Relaxed structures: I4/mcm Mo5Ge3(110) on Cmcm SrSn(010)

2 cells of Mo5Ge3(110) on 3 of SrSn(010), with [001] along [100]; the film is strained by +2.4% and −2.9% in the plane and +0.6% along its normal. The learned potential PET-MAD placed the film on the substrate, for up to three pairs of terminations. DFT then relaxed up to 6 Å on each side of the interface, with the rest of the substrate held and the rest of the film rigid, and the same atoms of each slab alone.

The interface (24 Ge, 40 Mo, 12 Sn and 12 Sr atoms), relaxed in r2SCAN+rVV10:
88
Lattice="0 5.0708 0 -13.4987 0 0 0 0 38.4" pbc="T T F"
Sr -12.372 2.539 7.041
Sr -7.873 2.539 7.041
Sr -3.373 2.539 7.041
Sn -10.124 0.001 7.552
Sn -5.625 0.001 7.552
Sn -1.125 0.001 7.552
Sn -12.373 0.001 9.508
Sn -7.873 0.001 9.508
Sn -3.374 0.001 9.508
Sr -10.125 2.537 10.216
Sr -5.625 2.537 10.216
Sr -1.126 2.537 10.216
Sr -3.378 0.002 12.821
Sr -7.881 0.073 13
Sr -12.375 5.003 13
Sn -1.104 2.445 13.611
Sn -5.655 2.631 13.61
Sn -10.129 2.538 13.767
Sn -12.418 2.413 15.656
Sn -7.84 2.663 15.655
Sr -5.418 0.126 15.963
Sr -1.343 4.95 15.964
Sr -10.128 0.003 16.394
Sn -3.38 2.537 17.24
Ge -6.831 1.045 18.517
Ge -13.427 4.027 18.515
Mo -12.294 1.483 18.555
Mo -7.963 3.589 18.554
Mo -1.231 1.456 18.736
Mo -5.529 3.616 18.736
Mo -9.12 1.199 19.636
Mo -4.419 1.179 19.57
Mo -11.138 3.873 19.636
Mo -2.34 3.893 19.57
Ge -11.291 1.318 20.895
Ge -8.967 3.754 20.895
Mo -0.029 0.035 20.97
Ge -2.316 1.294 20.979
Mo -6.725 2.446 20.953
Mo -0.035 2.626 20.953
Ge -4.443 3.778 20.977
Mo -6.731 5.037 20.971
Mo -9.129 1.241 22.236
Mo -11.128 3.831 22.236
Mo -4.424 1.251 22.323
Mo -2.336 3.822 22.323
Ge -6.782 1.23 23.298
Mo -12.172 1.297 23.342
Ge -13.477 3.842 23.297
Mo -8.085 3.775 23.343
Mo -1.311 1.291 23.362
Mo -5.448 3.78 23.361
Ge -10.129 0.001 24.442
Ge -3.381 0.001 24.428
Ge -10.13 2.536 24.428
Ge -3.379 2.537 24.442
Mo -8.065 1.267 25.513
Mo -5.444 1.267 25.513
Mo -12.193 3.803 25.513
Mo -1.316 3.802 25.513
Ge -0.003 1.268 25.576
Ge -6.752 3.803 25.576
Mo -11.148 1.269 26.534
Mo -2.359 1.265 26.531
Mo -9.108 3.801 26.531
Mo -4.399 3.804 26.534
Mo -0.004 0.026 27.927
Ge -9.031 1.265 27.91
Ge -4.473 1.27 27.909
Mo -0.003 2.513 27.925
Mo -6.753 2.561 27.927
Ge -11.222 3.806 27.909
Ge -2.281 3.8 27.91
Mo -6.752 5.048 27.925
Mo -11.187 1.267 29.267
Mo -2.317 1.266 29.265
Mo -9.066 3.801 29.265
Mo -4.438 3.802 29.267
Mo -8.103 1.266 30.264
Mo -5.396 1.26 30.265
Mo -12.146 3.795 30.265
Mo -1.353 3.802 30.264
Ge -0.002 1.266 30.417
Ge -6.751 3.801 30.417
Ge -10.129 0 31.393
Ge -3.372 0.001 31.394
Ge -10.121 2.536 31.394
Ge -3.38 2.536 31.393

The strained slab of I4/mcm Mo5Ge3(110) alone (24 Ge and 40 Mo atoms), relaxed in r2SCAN+rVV10:
64
Lattice="0 5.0708 0 -13.4987 0 0 0 0 25.92" pbc="T T F"
Ge -6.752 1.269 6.363
Ge -0.003 3.804 6.363
Mo -12.303 1.268 6.726
Mo -1.202 1.27 6.726
Mo -7.951 3.805 6.726
Mo -5.554 3.804 6.726
Mo -9.072 1.269 7.659
Mo -4.432 1.27 7.659
Mo -11.181 3.805 7.659
Mo -2.322 3.804 7.659
Mo -6.752 0.028 8.943
Mo -6.752 2.509 8.943
Mo -0.003 2.564 8.943
Mo -0.003 5.045 8.943
Ge -11.226 1.27 8.972
Ge -2.278 1.269 8.973
Ge -9.028 3.804 8.973
Ge -4.476 3.805 8.972
Mo -9.105 1.267 10.313
Mo -4.4 1.271 10.312
Mo -11.149 3.807 10.312
Mo -2.356 3.802 10.313
Ge -6.752 1.269 11.307
Ge -0.003 3.804 11.307
Mo -12.192 1.268 11.368
Mo -1.312 1.269 11.37
Mo -8.062 3.805 11.37
Mo -5.443 3.803 11.368
Ge -10.127 0.002 12.466
Ge -3.379 0.002 12.452
Ge -10.128 2.537 12.452
Ge -3.377 2.537 12.466
Mo -8.063 1.268 13.537
Mo -5.442 1.268 13.537
Mo -12.191 3.803 13.537
Mo -1.314 3.803 13.537
Ge -0.001 1.268 13.6
Ge -6.75 3.804 13.6
Mo -11.146 1.27 14.558
Mo -2.357 1.266 14.555
Mo -9.106 3.801 14.555
Mo -4.397 3.805 14.558
Ge -9.029 1.266 15.934
Ge -4.471 1.271 15.933
Mo -0.001 2.514 15.95
Ge -11.22 3.807 15.933
Ge -2.279 3.801 15.934
Mo -6.75 5.049 15.95
Mo -0.002 0.027 15.951
Mo -6.752 2.562 15.951
Mo -11.185 1.267 17.291
Mo -2.315 1.267 17.289
Mo -9.064 3.802 17.289
Mo -4.436 3.803 17.291
Mo -8.101 1.267 18.288
Mo -5.394 1.26 18.289
Mo -12.144 3.796 18.289
Mo -1.352 3.802 18.288
Ge 0 1.267 18.441
Ge -6.749 3.802 18.441
Ge -10.127 0.001 19.417
Ge -3.37 0.002 19.419
Ge -10.119 2.537 19.419
Ge -3.378 2.536 19.417

The interface (24 Ge, 40 Mo, 12 Sn and 12 Sr atoms), relaxed in r2SCAN+rVV10:
88
Lattice="0 5.0708 0 -13.4987 0 0 0 0 38.4" pbc="T T F"
Sr -12.372 2.539 6.974
Sr -7.873 2.539 6.974
Sr -3.373 2.539 6.974
Sn -10.124 0.001 7.484
Sn -5.625 0.001 7.484
Sn -1.125 0.001 7.484
Sn -12.373 0.001 9.441
Sn -7.873 0.001 9.441
Sn -3.374 0.001 9.441
Sr -10.125 2.537 10.149
Sr -5.625 2.537 10.149
Sr -1.126 2.537 10.149
Sr -3.373 0.07 12.848
Sr -7.907 0.017 12.895
Sr -12.351 0.067 12.91
Sn -10.148 2.572 13.527
Sn -5.639 2.582 13.466
Sn -1.106 2.657 13.52
Sn -3.385 2.626 15.39
Sn -7.941 2.499 15.473
Sn -12.327 2.583 15.53
Sr -1.032 0.153 16.006
Sr -5.729 5.067 15.954
Sr -10.124 5.013 16.241
Ge -3.317 4.704 17.934
Ge -9.953 2.401 17.952
Ge -6.648 3.599 18.743
Ge -13.374 1.019 18.793
Mo -12.137 3.551 18.869
Mo -5.285 1.041 19.002
Mo -7.877 1.082 18.956
Mo -1.225 3.548 19.004
Mo -11.023 0.959 19.831
Mo -2.255 1.099 19.883
Mo -4.308 3.481 19.928
Mo -8.968 3.725 19.869
Mo -13.37 2.275 21.231
Mo -6.669 2.358 21.236
Ge -11.121 3.564 21.218
Mo -6.636 4.837 21.23
Mo -13.4 4.858 21.224
Ge -4.37 1.034 21.295
Ge -8.925 1.099 21.256
Ge -2.17 3.58 21.288
Mo -11.055 1.046 22.584
Mo -2.228 1.046 22.592
Mo -8.999 3.605 22.602
Mo -4.299 3.575 22.614
Ge -13.393 1.049 23.591
Ge -6.644 3.584 23.591
Mo -5.329 1.043 23.654
Mo -7.955 1.05 23.655
Mo -12.079 3.579 23.654
Mo -1.205 3.586 23.655
Ge -10.018 2.319 24.739
Ge -3.271 2.319 24.726
Ge -10.02 4.854 24.726
Ge -3.269 4.855 24.739
Mo -1.206 1.05 25.81
Mo -12.083 1.05 25.81
Mo -7.955 3.585 25.81
Mo -5.333 3.586 25.81
Ge -6.642 1.05 25.873
Ge -13.391 3.586 25.873
Mo -4.292 1.046 26.842
Mo -8.995 1.055 26.837
Mo -11.041 3.581 26.842
Mo -2.245 3.59 26.837
Ge -11.111 1.001 28.179
Ge -2.172 1.102 28.18
Mo -6.635 2.286 28.245
Mo -13.401 2.355 28.244
Ge -4.361 3.537 28.179
Ge -8.921 3.637 28.18
Mo -13.385 4.822 28.245
Mo -6.652 4.891 28.244
Mo -4.294 0.907 29.596
Mo -8.99 1.19 29.598
Mo -11.043 3.442 29.596
Mo -2.241 3.725 29.598
Mo -12.047 1.035 30.497
Mo -1.231 1.052 30.497
Mo -7.981 3.588 30.497
Mo -5.297 3.57 30.497
Ge -6.641 1.044 30.75
Ge -13.39 3.58 30.75
Ge -3.265 2.314 31.521
Ge -10.014 4.849 31.521

The strained slab of I4/mcm Mo5Ge3(110) alone (24 Ge and 40 Mo atoms), relaxed in r2SCAN+rVV10:
64
Lattice="0 5.0708 0 -13.4987 0 0 0 0 26.88" pbc="T T F"
Ge -10.022 2.356 6.656
Ge -3.272 4.891 6.655
Ge -13.397 1.088 7.412
Ge -6.647 3.623 7.412
Mo -7.988 1.085 7.695
Mo -5.306 1.09 7.694
Mo -12.055 3.626 7.694
Mo -1.24 3.62 7.695
Mo -11.032 0.93 8.578
Mo -2.262 1.247 8.578
Mo -4.283 3.466 8.579
Mo -9.012 3.782 8.578
Mo -13.385 2.324 9.922
Mo -6.66 2.39 9.922
Mo -13.409 4.925 9.922
Mo -6.635 4.86 9.922
Ge -4.375 1.037 9.991
Ge -8.919 1.14 9.991
Ge -11.124 3.573 9.99
Ge -2.17 3.675 9.991
Mo -11.055 1.067 11.303
Mo -2.24 1.11 11.304
Mo -8.989 3.645 11.304
Mo -4.306 3.602 11.303
Ge -13.397 1.089 12.299
Ge -6.648 3.624 12.299
Mo -7.959 1.091 12.363
Mo -5.333 1.083 12.362
Mo -12.083 3.619 12.362
Mo -1.21 3.626 12.363
Ge -10.023 2.359 13.447
Ge -3.275 2.359 13.434
Ge -10.024 4.894 13.434
Ge -3.273 4.895 13.447
Mo -12.087 1.09 14.518
Mo -1.21 1.09 14.519
Mo -7.959 3.625 14.519
Mo -5.338 3.626 14.518
Ge -6.646 1.09 14.582
Ge -13.396 3.626 14.582
Mo -8.999 1.095 15.545
Mo -2.25 3.63 15.545
Mo -4.296 1.086 15.55
Mo -11.045 3.621 15.55
Ge -11.115 1.041 16.887
Ge -2.176 1.142 16.889
Ge -4.366 3.577 16.887
Ge -8.925 3.677 16.889
Mo -6.64 2.326 16.954
Mo -13.406 2.396 16.952
Mo -13.389 4.862 16.954
Mo -6.656 4.931 16.952
Mo -4.298 0.947 18.304
Mo -8.995 1.23 18.306
Mo -11.047 3.482 18.304
Mo -2.245 3.765 18.306
Mo -12.051 1.075 19.205
Mo -1.236 1.092 19.206
Mo -7.985 3.628 19.206
Mo -5.302 3.61 19.205
Ge -6.645 1.084 19.459
Ge -13.394 3.62 19.459
Ge -3.269 2.354 20.229
Ge -10.018 4.889 20.229

The interface (24 Ge, 40 Mo, 12 Sn and 12 Sr atoms), relaxed in r2SCAN+rVV10:
88
Lattice="0 5.0708 0 -13.4987 0 0 0 0 38.4" pbc="T T F"
Sr -12.372 2.539 7.015
Sr -7.873 2.539 7.015
Sr -3.373 2.539 7.015
Sn -10.124 0.001 7.525
Sn -5.625 0.001 7.525
Sn -1.125 0.001 7.525
Sn -12.373 0.001 9.482
Sn -7.873 0.001 9.482
Sn -3.374 0.001 9.482
Sr -10.125 2.537 10.19
Sr -5.625 2.537 10.19
Sr -1.126 2.537 10.19
Sr -12.298 0.004 12.927
Sr -3.437 0.004 12.908
Sr -7.875 0.004 12.972
Sn -5.653 2.539 13.546
Sn -1.124 2.54 13.486
Sn -10.078 2.539 13.596
Sn -12.373 2.54 15.404
Sn -3.37 2.54 15.392
Sn -7.851 2.54 15.532
Sr -1.1 0.005 15.947
Sr -5.537 0.005 16.436
Sr -10.282 0.005 16.572
Ge -8.038 1.27 18.528
Ge -8.042 3.815 18.534
Ge -1.382 1.3 18.675
Ge -1.383 3.786 18.674
Ge -4.715 2.542 19.497
Ge -11.467 0.008 19.553
Mo -6.004 0.007 19.748
Mo -3.454 0.006 19.704
Mo -12.702 2.546 19.683
Mo -10.147 2.537 19.682
Mo -9.114 0.009 20.672
Mo -0.283 0.008 20.723
Mo -7.035 2.542 20.669
Mo -2.419 2.544 20.742
Ge -2.458 0.009 22.049
Mo -11.452 1.244 22.011
Mo -4.725 1.312 22.021
Ge -9.191 2.543 22.032
Ge -0.218 2.544 22.035
Mo -11.45 3.844 22.011
Mo -4.725 3.775 22.02
Ge -6.993 0.007 22.062
Mo -9.113 0.008 23.404
Mo -0.317 0.007 23.409
Mo -7.072 2.542 23.407
Mo -2.349 2.545 23.423
Ge -11.461 0.008 24.382
Mo -6.023 0.01 24.446
Mo -3.398 0.003 24.445
Mo -12.773 2.545 24.446
Mo -10.147 2.538 24.445
Ge -4.712 2.543 24.382
Ge -8.087 1.278 25.53
Ge -1.339 1.278 25.517
Ge -8.088 3.814 25.517
Ge -1.338 3.814 25.53
Mo -12.771 0.009 26.609
Mo -10.152 0.011 26.608
Ge -4.712 0.013 26.644
Ge -11.461 2.548 26.644
Mo -6.022 2.545 26.609
Mo -3.403 2.546 26.608
Mo -7.057 0.007 27.649
Mo -0.308 2.542 27.649
Mo -2.366 0.012 27.652
Mo -9.115 2.547 27.652
Ge -9.18 0.016 28.985
Ge -0.243 0.006 28.987
Mo -11.464 1.309 29.017
Mo -4.712 1.252 29.017
Ge -6.992 2.542 28.987
Ge -2.431 2.551 28.985
Mo -11.461 3.788 29.017
Mo -4.715 3.845 29.017
Mo -7.016 0.005 30.312
Mo -2.406 0.011 30.313
Mo -9.156 2.546 30.313
Mo -0.266 2.541 30.312
Mo -12.633 0.005 31.221
Mo -10.285 0.008 31.219
Mo -5.884 2.54 31.221
Mo -3.536 2.543 31.219
Ge -4.708 0.006 31.478
Ge -11.457 2.541 31.478

The strained slab of I4/mcm Mo5Ge3(110) alone (24 Ge and 40 Mo atoms), relaxed in r2SCAN+rVV10:
64
Lattice="0 5.0708 0 -13.4987 0 0 0 0 25.92" pbc="T T F"
Ge -8.073 1.276 6.561
Ge -1.325 1.276 6.563
Ge -8.074 3.811 6.563
Ge -1.324 3.812 6.561
Ge -11.449 0.008 7.439
Ge -4.699 2.543 7.439
Mo -6.015 0.009 7.641
Mo -3.384 0.007 7.641
Mo -12.764 2.544 7.641
Mo -10.133 2.543 7.641
Mo -9.139 0.009 8.672
Mo -0.26 0.008 8.672
Mo -7.009 2.543 8.673
Mo -2.389 2.545 8.672
Mo -11.449 1.24 9.95
Mo -4.7 1.312 9.95
Mo -11.449 3.848 9.95
Mo -4.699 3.776 9.95
Ge -6.957 0.007 9.986
Ge -2.442 0.01 9.985
Ge -9.191 2.546 9.985
Ge -0.207 2.543 9.986
Mo -9.089 0.011 11.35
Mo -0.31 0.007 11.351
Mo -7.059 2.542 11.351
Mo -2.34 2.546 11.35
Ge -11.45 0.009 12.321
Ge -4.7 2.544 12.321
Mo -6.011 0.01 12.385
Mo -3.386 0.003 12.384
Mo -12.761 2.546 12.385
Mo -10.135 2.538 12.384
Ge -8.075 1.279 13.469
Ge -1.327 1.279 13.456
Ge -8.077 3.814 13.456
Ge -1.326 3.814 13.469
Mo -12.759 0.01 14.548
Mo -10.141 0.011 14.547
Mo -6.01 2.545 14.548
Mo -3.391 2.547 14.547
Ge -4.7 0.013 14.584
Ge -11.449 2.549 14.584
Mo -7.045 0.008 15.588
Mo -2.354 0.012 15.592
Mo -9.104 2.548 15.592
Mo -0.296 2.543 15.588
Ge -9.168 0.016 16.924
Ge -0.231 0.007 16.926
Ge -6.981 2.542 16.926
Ge -2.419 2.552 16.924
Mo -11.452 1.31 16.956
Mo -4.7 1.253 16.956
Mo -11.45 3.788 16.956
Mo -4.703 3.845 16.956
Mo -7.004 0.006 18.251
Mo -2.394 0.011 18.252
Mo -9.144 2.547 18.252
Mo -0.255 2.541 18.251
Mo -12.621 0.005 19.161
Mo -10.273 0.009 19.158
Mo -5.872 2.541 19.161
Mo -3.524 2.544 19.158
Ge -4.696 0.006 19.418
Ge -11.446 2.542 19.418
